Relaxed crystal structures

WMo3Se8 (P-6m2), relaxed in r2SCAN+rVV10:
{"group": "P-6m2", "cell": {"a": 3.304, "c": 26.215}, "sites": [["W", "1a", 0, 0, 0], ["Mo", "1b", 0, 0, 0.5], ["Mo", "2h", "1/3", "2/3", 0.2502], ["Se", "2g", 0, 0, 0.187], ["Se", "2g", 0, 0, 0.3135], ["Se", "2h", "1/3", "2/3", 0.0635], ["Se", "2h", "1/3", "2/3", 0.4368]]}

ZnMo2Re2S8 (Imm2), relaxed in r2SCAN+rVV10:
{"group": "Imm2", "cell": {"a": 6.795, "b": 6.838, "c": 9.648}, "sites": [["Zn", "2a", 0, 0, 0], ["Mo", "4d", 0, 0.2042, 0.4015], ["Re", "4c", 0.206, 0, 0.6065], ["S", "4c", 0.271, 0, 0.3697], ["S", "4c", 0.2706, 0, 0.8638], ["S", "4d", 0, 0.2671, 0.6392], ["S", "4d", 0, 0.2755, 0.1367]]}
